Relaxed structures: I41md NbP(001) on Fm-3m CaO(100)

1 cell of NbP(001) on 1 of CaO(100), with [100] along [011]; the film is strained by +1.7% and +1.7% in the plane and −1.5% along its normal. The learned potential PET-MAD placed the film on the substrate, for up to three pairs of terminations. DFT then relaxed up to 6 Å on each side of the interface, with the rest of the substrate held and the rest of the film rigid, and the same atoms of each slab alone.

The interface (8 Ca, 5 Nb, 8 O and 5 P atoms), relaxed in r2SCAN+rVV10:
26
Lattice="3.3892 0 0 0 3.3892 0 0 0 44.8" pbc="T T F"
Ca 1.695 1.692 6.976
O 3.389 3.386 7.007
Ca 0.001 3.388 9.342
O 1.694 1.694 9.352
O 0 0 11.734
Ca 1.695 1.695 11.734
Ca 0 0 14.131
O 1.695 1.695 14.131
O 0 0 16.527
Ca 1.695 1.695 16.527
Ca 0 0 18.924
O 1.695 1.695 18.924
O 0.002 0 21.306
Ca 1.696 1.695 21.302
Ca 0.004 0 23.688
O 1.698 1.695 23.684
Nb 1.699 1.695 25.887
P 0.004 0 26.626
Nb 0.006 1.695 28.578
P 1.7 0 29.486
Nb 0.005 0 31.394
P 1.702 1.695 32.308
Nb 1.709 3.389 34.185
P 0.014 1.693 35.125
Nb 1.712 1.69 37.057
P 0.016 3.384 37.904

The strained slab of I41md NbP(001) alone (5 Nb and 5 P atoms), relaxed in r2SCAN+rVV10:
10
Lattice="3.3892 0 0 0 3.3892 0 0 0 25.6" pbc="T T F"
Nb 1.71 1.695 6.72
P 0.015 0 7.476
Nb 0.016 1.695 9.386
P 1.71 0.001 10.322
Nb 0.016 0 12.219
P 1.712 1.696 13.134
Nb 1.719 0 15.011
P 0.024 1.693 15.951
Nb 1.722 1.69 17.883
P 0.026 3.384 18.73
